Relaxed structures: Cmcm CaTi2O4(021) on Pnma NiSi(001)

2 cells of CaTi2O4(021) on 4 of NiSi(001), with [100] along [1-10]; the film is strained by +1.4% and −1.9% in the plane and +0.4% along its normal. The learned potential PET-MAD placed the film on the substrate, for up to three pairs of terminations. DFT then relaxed up to 6 Å on each side of the interface, with the rest of the substrate held and the rest of the film rigid, and the same atoms of each slab alone.

The interface (12 Ca, 40 Ni, 48 O, 40 Si and 24 Ti atoms), relaxed in r2SCAN+rVV10:
164
Lattice="3.3285 5.109 0 -9.9855 5.109 0 0 0 40.32" pbc="T T F"
Si -0.831 0.936 7.175
Si -7.488 6.045 7.175
Si -4.159 6.045 7.175
Si -0.831 6.045 7.175
Ni -2.497 2.421 7.592
Ni 0.832 2.421 7.592
Ni -5.825 7.53 7.592
Ni -2.497 7.53 7.592
Ni -9.153 5.022 8.254
Ni -5.824 5.022 8.254
Ni -2.496 5.022 8.254
Ni 0.833 5.022 8.254
Si -4.161 3.463 8.73
Si -0.832 3.463 8.73
Si -7.489 8.572 8.73
Si -4.161 8.572 8.73
Si -2.496 1.612 9.747
Si 0.832 1.612 9.747
Si -5.825 6.721 9.747
Si -2.496 6.721 9.747
Ni -7.489 5.133 10.302
Ni -4.161 5.133 10.302
Ni -0.832 5.133 10.302
Ni 2.496 5.133 10.302
Ni -4.161 2.599 10.963
Ni -0.832 2.599 10.963
Ni -7.489 7.708 10.963
Ni -4.161 7.708 10.963
Si -5.824 4.193 11.559
Si -2.496 4.193 11.559
Si 0.833 4.193 11.559
Si -5.824 9.302 11.559
Si -0.832 0.914 12.474
Si -7.489 6.023 12.474
Si -4.161 6.023 12.474
Si -0.832 6.023 12.474
Ni -2.496 2.513 13.062
Ni 0.832 2.513 13.062
Ni -5.825 7.622 13.062
Ni -2.496 7.622 13.062
Ni -9.153 5.068 13.745
Ni -5.825 5.068 13.745
Ni -2.496 5.068 13.745
Ni 0.832 5.068 13.745
Si -4.161 3.469 14.334
Si -0.832 3.469 14.334
Si -7.489 8.578 14.334
Si -4.161 8.578 14.334
Si -2.512 6.759 15.243
Si -2.495 1.63 15.255
Si 0.798 1.647 15.272
Si -5.809 6.746 15.263
Ni -0.875 5.121 15.821
Ni -7.512 5.152 15.817
Ni -4.129 5.169 15.847
Ni 2.477 5.162 15.87
Ni -4.161 2.587 16.467
Ni -7.494 7.696 16.488
Ni -0.877 2.575 16.643
Ni -4.16 7.715 16.558
Si -5.799 4.217 17.037
Si 0.83 4.117 17.102
Si -5.857 9.311 17.119
Si -2.565 4.166 17.174
Si -0.931 5.93 17.945
Si -7.499 5.95 18.01
Si -0.944 0.906 18.193
Si -4.117 6.162 18.203
Ni -2.288 7.64 18.538
Ni -6.041 7.612 18.584
Ni -2.837 2.447 18.693
Ni 1.186 2.529 18.792
Si -0.886 3.279 19.191
Ni -5.78 5.036 19.202
Ni 0.622 5.009 19.179
Ni -9.211 5.096 19.257
Si -4.172 8.594 19.289
Ni -2.478 5.037 19.426
Si -4.213 3.579 19.991
Si -7.33 8.731 20.228
Ti -4.442 6.681 21.023
Ti -1.372 0.954 21.084
Ti 0.271 3.687 21.378
Ti -6.336 4.28 21.423
O -2.87 5.666 21.484
O -6.34 7.961 21.518
O -4.555 3.18 21.611
O -7.895 5.395 21.648
O -1.528 2.86 22.215
O 0.185 5.514 22.188
O -5.528 5.661 22.632
O -0.416 0.244 22.747
O -3.91 8.13 22.661
O 1.254 2.799 22.808
Ti -1.753 4.896 22.77
Ti -7.221 6.763 22.846
Ti -3.326 2.294 22.862
Ti -5.58 9.336 22.889
O -3.39 4.139 23.912
O -1.717 6.716 23.905
Ca -0.283 1.986 24.236
Ca -4.027 6.442 24.216
Ca -5.67 3.87 24.307
Ca 1.391 4.554 24.265
O -7.926 5.442 24.3
O -6.265 7.975 24.278
O -2.542 1.727 24.606
O -0.883 4.3 24.577
Ti -2.508 3.568 25.624
Ti -0.863 6.099 25.62
Ti -7.061 6.722 25.668
Ti -5.411 9.253 25.652
O 1.258 2.747 25.844
O 2.921 5.298 25.844
O -5.482 5.607 25.874
O -3.826 8.148 25.873
O -4.257 2.882 26.439
O -2.593 5.436 26.439
O -1.354 2.721 26.994
O 0.31 5.276 26.994
O -8.099 5.587 27.06
O -6.435 8.142 27.06
Ti -4.34 4.785 27.241
Ti -2.676 7.34 27.241
Ti 0.232 1.596 27.261
Ti 1.896 4.15 27.261
O -6.006 4.078 28.319
O -4.342 6.633 28.319
O -0.565 0.294 28.62
Ca -2.83 1.881 28.572
O 1.1 2.849 28.62
Ca -1.166 4.435 28.572
Ca -6.62 6.391 28.77
Ca -4.956 8.945 28.77
O -3.441 4.183 28.896
O -1.776 6.737 28.896
Ti 0.338 1.522 29.977
Ti -5.099 3.473 29.965
Ti 2.003 4.077 29.977
Ti -3.435 6.027 29.965
O -1.315 2.666 30.166
O 0.349 5.22 30.166
O -8.132 5.577 30.298
O -6.467 8.131 30.298
O -5.162 5.358 30.803
O -3.498 7.912 30.803
O -3.885 2.616 31.218
O -2.221 5.171 31.218
O -0.716 0.388 31.478
O 0.948 2.943 31.478
Ti -2.318 1.533 31.619
Ti -0.653 4.088 31.619
Ti -6.713 4.573 31.933
Ti -5.049 7.128 31.933
O -6.828 6.507 32.681
O -5.164 9.062 32.681
O -1.617 2.882 32.798
Ca -3.577 4.279 32.824
O 0.047 5.437 32.798
Ca -8.983 6.141 32.799
Ca -1.913 6.834 32.824
Ca -7.319 8.696 32.799
O -5.667 3.845 33.181
O -4.003 6.399 33.181

The strained slab of Cmcm CaTi2O4(021) alone (12 Ca, 48 O and 24 Ti atoms), relaxed in r2SCAN+rVV10:
84
Lattice="3.3285 5.109 0 -9.9855 5.109 0 0 0 25.6" pbc="T T F"
Ti -6.042 4.471 6.891
Ti -4.605 6.648 6.91
Ti -1.673 1.121 6.97
Ti -0.038 3.676 6.955
O -7.802 5.337 7.006
O -6.16 7.899 7
O -4.744 3.202 7.142
O -3.031 5.763 7.126
O -1.791 3.03 7.448
O -0.119 5.597 7.408
O 1.113 2.825 8.136
O 2.801 5.371 8.137
Ti -5.522 9.306 8.204
Ti -3.553 2.374 8.322
Ti -1.868 4.928 8.335
Ti -7.271 6.832 8.294
O -5.573 5.688 8.37
O -3.962 8.232 8.365
O -3.459 4.165 9.464
O -1.789 6.718 9.47
O -8.103 5.552 9.74
O -6.442 8.123 9.74
Ca -0.308 1.962 9.767
Ca 1.367 4.52 9.765
Ca -5.726 3.89 9.855
Ca -4.039 6.461 9.877
O -2.588 1.734 10.083
O -0.92 4.291 10.091
Ti -2.562 3.565 11.132
Ti -0.892 6.119 11.135
Ti -7.139 6.754 11.135
Ti -5.476 9.311 11.142
O 1.188 2.775 11.353
O 2.852 5.331 11.355
O -5.571 5.644 11.405
O -3.909 8.206 11.415
O -4.317 2.908 11.953
O -2.653 5.463 11.953
O -1.414 2.748 12.508
O 0.25 5.302 12.508
O -8.159 5.614 12.574
O -6.495 8.168 12.574
Ti 0.172 1.622 12.775
Ti 1.836 4.177 12.775
Ti -4.4 4.811 12.755
Ti -2.736 7.366 12.755
O -6.066 4.105 13.833
O -4.402 6.659 13.833
O -0.625 0.32 14.134
Ca -2.89 1.907 14.086
O 1.04 2.875 14.134
Ca -1.226 4.461 14.086
Ca -6.68 6.417 14.285
Ca -5.016 8.971 14.285
O -3.501 4.209 14.41
O -1.836 6.764 14.41
Ti 0.278 1.549 15.491
Ti -5.159 3.499 15.479
Ti 1.942 4.103 15.491
Ti -3.495 6.053 15.479
O -1.375 2.692 15.681
O 0.289 5.246 15.681
O -8.192 5.603 15.812
O -6.527 8.158 15.812
O -5.223 5.384 16.318
O -3.558 7.939 16.318
O -3.945 2.643 16.733
O -2.281 5.197 16.733
O -0.776 0.415 16.993
O 0.888 2.969 16.993
Ti -2.378 1.559 17.133
Ti -0.714 4.114 17.133
Ti -6.774 4.599 17.448
Ti -5.109 7.154 17.448
O -6.888 6.534 18.195
O -5.224 9.088 18.195
O -1.677 2.909 18.312
Ca -3.637 4.306 18.338
O -0.013 5.463 18.312
Ca -9.043 6.167 18.313
Ca -1.973 6.86 18.338
Ca -7.379 8.722 18.313
O -5.727 3.871 18.695
O -4.063 6.425 18.695

The interface (12 Ca, 40 Ni, 48 O, 40 Si and 24 Ti atoms), relaxed in r2SCAN+rVV10:
164
Lattice="3.3285 5.109 0 -9.9855 5.109 0 0 0 40.32" pbc="T T F"
Si -0.831 0.936 6.616
Si -7.488 6.045 6.616
Si -4.159 6.045 6.616
Si -0.831 6.045 6.616
Ni -2.497 2.421 7.033
Ni 0.832 2.421 7.033
Ni -5.825 7.53 7.033
Ni -2.497 7.53 7.033
Ni -9.153 5.022 7.695
Ni -5.824 5.022 7.695
Ni -2.496 5.022 7.695
Ni 0.833 5.022 7.695
Si -4.161 3.463 8.17
Si -0.832 3.463 8.17
Si -7.489 8.572 8.17
Si -4.161 8.572 8.17
Si -2.496 1.612 9.188
Si 0.832 1.612 9.188
Si -5.825 6.721 9.188
Si -2.496 6.721 9.188
Ni -7.489 5.133 9.743
Ni -4.161 5.133 9.743
Ni -0.832 5.133 9.743
Ni 2.496 5.133 9.743
Ni -4.161 2.599 10.403
Ni -0.832 2.599 10.403
Ni -7.489 7.708 10.403
Ni -4.161 7.708 10.403
Si -5.824 4.193 11
Si -2.496 4.193 11
Si 0.833 4.193 11
Si -5.824 9.302 11
Si -0.832 0.914 11.915
Si -7.489 6.023 11.915
Si -4.161 6.023 11.915
Si -0.832 6.023 11.915
Ni -2.496 2.513 12.503
Ni 0.832 2.513 12.503
Ni -5.825 7.622 12.503
Ni -2.496 7.622 12.503
Ni -9.153 5.068 13.186
Ni -5.825 5.068 13.186
Ni -2.496 5.068 13.186
Ni 0.832 5.068 13.186
Si -4.161 3.469 13.774
Si -0.832 3.469 13.774
Si -7.489 8.578 13.774
Si -4.161 8.578 13.774
Si -2.523 1.633 14.679
Si 0.851 1.62 14.723
Si -2.476 6.749 14.69
Si -5.825 6.757 14.717
Ni 2.449 5.138 15.236
Ni -4.151 5.143 15.272
Ni -0.859 5.145 15.293
Ni -7.422 5.156 15.319
Ni -0.858 2.581 15.92
Ni -4.12 7.714 15.932
Ni -4.15 2.557 15.972
Ni -7.491 7.685 16.07
Si -5.789 9.267 16.433
Si 0.745 4.137 16.536
Si -5.785 4.128 16.595
Si -2.494 4.186 16.581
Si -0.928 0.83 17.404
Si -4.112 6.003 17.432
Si -0.954 6.176 17.7
Si -7.311 6.1 17.797
Ni -2.368 2.438 17.993
Ni -5.494 7.68 18.137
Ni 0.503 2.474 18.188
Ni -2.704 7.625 18.269
Si -7.492 8.618 18.35
Ni -9.191 5.08 18.505
Ni -5.524 4.876 18.72
Ni 0.691 4.945 18.687
Ni -2.64 5.026 18.816
Si -3.919 3.158 19.416
Si -7.506 4.025 19.409
Si -1.095 3.571 19.463
Ca -0.519 0.66 20.908
Ca 1.527 2.936 20.976
O -0.943 2.975 21.123
Ca -4.43 5.37 21.141
O -4.55 9.038 21.134
O 0.619 5.456 21.273
O -6.428 6.732 21.265
Ca -2.544 7.672 21.309
Ti -2.726 2.214 22.224
Ti -0.876 4.768 22.227
Ti -7.207 5.404 22.457
O -8.905 6.463 22.53
Ti -5.578 7.939 22.48
O -7.2 9.108 22.546
O -5.651 4.322 22.765
O -4.022 6.846 22.81
O -2.67 4.084 23.127
O -1.064 6.628 23.13
O -1.508 1.4 23.653
O 0.149 3.932 23.691
O -8.258 4.253 23.864
O -6.612 6.798 23.892
Ti 0.042 0.29 23.965
Ti 1.727 2.836 24.014
Ti -4.403 3.417 23.95
Ti -2.786 5.935 23.977
O -4.418 5.258 25.056
O -2.755 7.798 25.05
Ca -1.286 3.072 25.285
Ca 0.384 5.634 25.285
O 0.933 1.523 25.352
O 2.612 4.09 25.354
Ca -6.686 4.986 25.419
Ca -5.023 7.554 25.426
O -3.545 2.817 25.663
O -1.879 5.369 25.664
Ti -3.548 4.664 26.727
Ti -9.784 5.305 26.71
Ti -1.884 7.219 26.727
Ti -8.119 7.859 26.71
O -1.449 1.311 26.913
O 0.216 3.866 26.913
O -6.528 6.734 26.977
O -4.863 9.289 26.977
O -5.293 4.011 27.533
O -3.629 6.566 27.533
O -2.39 3.85 28.089
O -0.726 6.405 28.089
O 0.838 1.608 28.163
O 2.503 4.163 28.163
Ti -5.4 5.924 28.35
Ti -3.736 8.479 28.35
Ti -0.802 2.723 28.367
Ti 0.863 5.277 28.367
O -7.04 5.197 29.378
O -5.376 7.752 29.378
Ca -3.897 3.029 29.638
Ca -2.233 5.583 29.638
O -1.558 1.406 29.772
O 0.106 3.961 29.772
Ca -9.312 4.96 29.809
Ca -7.647 7.515 29.809
O -4.518 5.329 30.007
O -2.853 7.884 30.007
Ti -6.121 4.575 31.127
Ti -4.457 7.13 31.127
O -2.375 3.813 31.163
O -0.711 6.368 31.163
Ti -0.769 2.734 31.257
Ti 0.895 5.289 31.257
O 0.857 1.575 31.355
O 2.521 4.129 31.355
O -6.303 6.543 31.785
O -4.639 9.098 31.785
O -4.949 3.746 32.275
O -3.285 6.301 32.275
O -1.831 1.603 32.481
O -0.167 4.157 32.481
Ti -3.492 2.676 32.639
Ti -1.828 5.23 32.639
Ti -8.108 6.028 32.774
Ti -6.444 8.583 32.774
O -9.281 4.949 33.741
O -7.617 7.503 33.741

The strained slab of Cmcm CaTi2O4(021) alone (12 Ca, 48 O and 24 Ti atoms), relaxed in r2SCAN+rVV10:
84
Lattice="3.3285 5.109 0 -9.9855 5.109 0 0 0 25.92" pbc="T T F"
Ca -0.446 0.627 6.599
Ca 1.218 3.181 6.599
O -6.33 6.598 6.75
O -4.665 9.153 6.75
Ca -4.291 5.19 6.763
Ca -2.626 7.745 6.763
O -1.03 2.897 6.852
O 0.634 5.451 6.852
Ti -2.601 2.144 7.841
Ti -0.937 4.699 7.841
Ti -7.238 5.36 7.905
Ti -5.574 7.914 7.905
O -8.895 6.52 8.066
O -7.231 9.074 8.066
O -5.655 4.274 8.291
O -3.991 6.829 8.291
O -2.672 4.036 8.786
O -1.008 6.591 8.786
O -1.508 1.369 9.285
O 0.156 3.923 9.285
O -8.256 4.236 9.379
O -6.592 6.79 9.379
Ti -4.423 3.382 9.51
Ti -2.759 5.937 9.51
Ti 0.086 0.254 9.563
Ti 1.75 2.808 9.563
O -4.427 5.242 10.597
O -2.762 7.796 10.597
O 0.966 1.502 10.911
Ca -1.294 3.067 10.866
O 2.631 4.056 10.911
Ca 0.371 5.622 10.866
Ca -6.696 4.988 10.954
Ca -5.031 7.543 10.954
O -3.558 2.81 11.23
O -1.894 5.364 11.23
Ti -3.546 4.651 12.28
Ti -9.782 5.291 12.262
Ti -1.882 7.206 12.28
Ti -8.118 7.846 12.262
O -1.447 1.298 12.466
O 0.217 3.852 12.466
O -6.526 6.721 12.53
O -4.862 9.275 12.53
O -5.291 3.998 13.086
O -3.627 6.552 13.086
O -2.389 3.837 13.641
O -0.725 6.392 13.641
O 0.84 1.595 13.716
O 2.504 4.15 13.716
Ti -0.8 2.709 13.92
Ti 0.864 5.264 13.92
Ti -5.398 5.911 13.902
Ti -3.734 8.466 13.902
O -7.039 5.184 14.931
O -5.374 7.739 14.931
Ca -3.895 3.016 15.191
Ca -2.231 5.57 15.191
O -1.557 1.393 15.325
O 0.107 3.947 15.325
Ca -9.31 4.947 15.362
Ca -7.646 7.502 15.362
O -4.516 5.316 15.56
O -2.852 7.871 15.56
O -2.373 3.8 16.715
Ti -6.119 4.562 16.679
O -0.709 6.355 16.715
Ti -4.455 7.116 16.679
Ti -0.767 2.721 16.81
Ti 0.897 5.276 16.81
O 0.858 1.561 16.907
O 2.523 4.116 16.907
O -6.301 6.53 17.338
O -4.637 9.085 17.338
O -4.947 3.733 17.827
O -3.283 6.287 17.827
O -1.829 1.59 18.034
O -0.165 4.144 18.034
Ti -3.49 2.662 18.192
Ti -1.826 5.217 18.192
Ti -8.106 6.015 18.327
Ti -6.442 8.569 18.327
O -9.279 4.936 19.294
O -7.615 7.49 19.294

The interface (12 Ca, 40 Ni, 48 O, 40 Si and 24 Ti atoms), relaxed in r2SCAN+rVV10:
164
Lattice="3.3285 5.109 0 -9.9855 5.109 0 0 0 40.32" pbc="T T F"
Si -0.831 0.936 7.056
Si -7.488 6.045 7.056
Si -4.159 6.045 7.056
Si -0.831 6.045 7.056
Ni -2.497 2.421 7.473
Ni 0.832 2.421 7.473
Ni -5.825 7.53 7.473
Ni -2.497 7.53 7.473
Ni -9.153 5.022 8.135
Ni -5.824 5.022 8.135
Ni -2.496 5.022 8.135
Ni 0.833 5.022 8.135
Si -4.161 3.463 8.61
Si -0.832 3.463 8.61
Si -7.489 8.572 8.61
Si -4.161 8.572 8.61
Si -2.496 1.612 9.627
Si 0.832 1.612 9.627
Si -5.825 6.721 9.627
Si -2.496 6.721 9.627
Ni -7.489 5.133 10.182
Ni -4.161 5.133 10.182
Ni -0.832 5.133 10.182
Ni 2.496 5.133 10.182
Ni -4.161 2.599 10.843
Ni -0.832 2.599 10.843
Ni -7.489 7.708 10.843
Ni -4.161 7.708 10.843
Si -5.824 4.193 11.44
Si -2.496 4.193 11.44
Si 0.833 4.193 11.44
Si -5.824 9.302 11.44
Si -0.832 0.914 12.354
Si -7.489 6.023 12.354
Si -4.161 6.023 12.354
Si -0.832 6.023 12.354
Ni -2.496 2.513 12.943
Ni 0.832 2.513 12.943
Ni -5.825 7.622 12.943
Ni -2.496 7.622 12.943
Ni -9.153 5.068 13.625
Ni -5.825 5.068 13.625
Ni -2.496 5.068 13.625
Ni 0.832 5.068 13.625
Si -4.161 3.469 14.214
Si -0.832 3.469 14.214
Si -7.489 8.578 14.214
Si -4.161 8.578 14.214
Si -2.536 1.647 15.146
Si -5.826 6.756 15.114
Si 0.841 1.64 15.158
Si -2.47 6.729 15.153
Ni -4.193 5.134 15.695
Ni 2.451 5.147 15.688
Ni -7.478 5.17 15.744
Ni -0.799 5.145 15.75
Ni -0.855 2.581 16.38
Ni -7.446 7.695 16.44
Ni -4.156 7.698 16.355
Ni -4.175 2.579 16.515
Si -5.815 9.3 16.908
Si -2.465 4.147 16.955
Si 0.799 4.051 17.021
Si -5.887 4.172 17.025
Si -4.235 5.94 17.835
Si -0.858 0.843 17.868
Si -7.532 6.08 18.128
Si -0.795 6.085 18.211
Ni -5.618 7.587 18.439
Ni -2.762 7.568 18.555
Ni -2.188 2.505 18.684
Ni 0.354 2.449 18.937
Si -4.158 3.438 18.884
Si -7.566 8.433 18.89
Ni -2.626 5.038 19.035
Ni -9.221 4.936 19.067
Ni 0.911 4.925 19.131
Ni -5.833 5.004 19.272
Si -4.247 8.662 19.844
Si -0.963 4.028 20.042
O -5.706 5.366 21.417
O -4.031 8.083 21.413
Ca 2.399 5.468 21.473
Ca -3.559 5.833 21.627
Ca 1.179 2.547 21.707
Ca -5.055 3.149 21.694
O -1.252 4.169 21.774
O -3.008 1.726 21.895
O -8.491 5.409 22.102
O -6.68 8.054 22.108
Ti -6.597 6.037 22.87
Ti -5.224 8.842 22.862
Ti -2.157 2.944 23.109
Ti -0.463 5.536 23.089
O -0.498 1.839 23.24
O 1.187 4.411 23.226
O -3.718 4.102 23.305
O -2.088 6.614 23.298
O -4.949 6.846 23.841
O -6.695 4.202 23.878
O -7.882 6.974 24.41
O -2.795 1.56 24.521
O -1.121 4.114 24.498
O -6.208 9.519 24.464
Ti -4.897 4.908 24.609
Ti 0.574 2.951 24.657
Ti 2.225 5.513 24.659
Ti -3.204 7.424 24.669
O -4.91 3.035 25.689
O -3.217 5.63 25.698
O -0.352 1.731 26.023
O 1.306 4.287 26.024
Ca -8.036 5.245 25.962
Ca -6.381 7.786 25.96
Ca -2.641 3.327 26.102
Ca -0.947 5.851 26.108
O -5.762 5.492 26.32
O -4.109 8.045 26.339
Ti 0.448 3.019 27.38
Ti -5.787 3.659 27.397
Ti 2.113 5.574 27.38
Ti -4.123 6.214 27.397
O -2.808 1.59 27.648
O -1.143 4.144 27.648
O -7.886 7.013 27.583
O -6.222 9.567 27.583
O -4.042 4.313 28.204
O -2.378 6.867 28.204
O -6.964 4.495 28.737
O -5.3 7.049 28.737
O -0.194 1.617 28.817
O 1.47 4.172 28.817
Ti -3.948 2.408 29.033
Ti -2.283 4.962 29.033
Ti -8.536 5.607 29.032
Ti -6.872 8.162 29.032
O -2.298 3.125 30.084
O -0.634 5.679 30.084
Ca -5.451 5.302 30.305
Ca -3.787 7.857 30.305
Ca -0.012 3.362 30.403
Ca 1.652 5.916 30.403
O -7.826 6.958 30.443
O -6.162 9.512 30.443
O -4.848 3.009 30.665
O -3.184 5.563 30.665
Ti -3.239 3.744 31.828
O -7.009 4.548 31.826
Ti -1.575 6.298 31.828
O -5.344 7.103 31.826
Ti -8.601 5.624 31.931
Ti -6.937 8.178 31.931
O -0.279 1.703 32.024
O 1.385 4.257 32.024
O -3.193 1.881 32.656
O -1.529 4.435 32.656
O -4.449 4.62 32.977
O -2.785 7.174 32.977
O -7.579 6.777 33.144
O -5.915 9.332 33.144
Ti -1.398 2.51 33.215
Ti 0.267 5.064 33.215
Ti -5.876 5.664 33.298
Ti -4.212 8.219 33.298

The strained slab of Cmcm CaTi2O4(021) alone (12 Ca, 48 O and 24 Ti atoms), relaxed in r2SCAN+rVV10:
84
Lattice="3.3285 5.109 0 -9.9855 5.109 0 0 0 25.6" pbc="T T F"
O -5.479 5.274 6.868
O -3.815 7.828 6.868
Ca 1.179 2.483 7.244
Ca 2.844 5.037 7.244
O -3.035 1.727 7.28
Ca -5.035 3.138 7.266
O -1.37 4.281 7.28
Ca -3.371 5.692 7.266
O -8.282 5.37 7.39
O -6.618 7.924 7.39
Ti -6.514 5.993 8.119
Ti -4.85 8.548 8.119
Ti -2.095 2.942 8.439
Ti -0.431 5.496 8.439
O -0.457 1.779 8.618
O 1.207 4.333 8.618
O -3.671 4.032 8.847
O -2.006 6.587 8.847
O -6.599 4.208 9.274
O -4.935 6.762 9.274
O -7.887 6.971 9.8
O -6.223 9.526 9.8
O -2.742 1.502 9.9
O -1.078 4.057 9.9
Ti 0.584 2.92 10.104
Ti -4.858 4.874 10.096
Ti 2.248 5.475 10.104
Ti -3.193 7.429 10.096
O -4.879 3.035 11.156
O -3.215 5.589 11.156
Ca -8.045 5.232 11.337
Ca -6.38 7.786 11.337
O -0.364 1.719 11.45
Ca -2.604 3.281 11.494
O 1.3 4.274 11.45
Ca -0.94 5.836 11.494
O -5.776 5.487 11.752
O -4.112 8.041 11.752
Ti 0.451 3.004 12.803
Ti -5.785 3.645 12.82
Ti 2.115 5.559 12.803
Ti -4.121 6.199 12.82
O -7.884 6.998 13.007
O -6.22 9.552 13.007
O -2.805 1.575 13.071
O -1.141 4.129 13.071
O -4.04 4.298 13.627
O -2.375 6.852 13.627
O -0.192 1.603 14.24
O 1.472 4.157 14.24
O -6.962 4.48 14.16
O -5.298 7.034 14.16
Ti -3.945 2.393 14.457
Ti -2.281 4.947 14.457
Ti -8.534 5.593 14.455
Ti -6.869 8.147 14.455
O -2.296 3.11 15.507
O -0.632 5.665 15.507
Ca -5.449 5.287 15.728
Ca -3.784 7.842 15.728
Ca -0.01 3.347 15.826
Ca 1.654 5.902 15.826
O -7.824 6.943 15.866
O -6.16 9.497 15.866
O -4.846 2.994 16.088
O -3.182 5.548 16.088
O -7.006 4.534 17.249
O -5.342 7.088 17.249
Ti -3.237 3.729 17.251
Ti -1.573 6.284 17.251
O -0.277 1.688 17.448
O 1.387 4.242 17.448
Ti -8.599 5.609 17.354
Ti -6.935 8.163 17.354
O -3.191 1.866 18.079
O -1.527 4.42 18.079
O -4.447 4.605 18.4
O -2.783 7.159 18.4
Ti -1.395 2.495 18.638
Ti 0.269 5.049 18.638
O -7.577 6.763 18.567
O -5.912 9.317 18.567
Ti -5.874 5.649 18.721
Ti -4.21 8.204 18.721
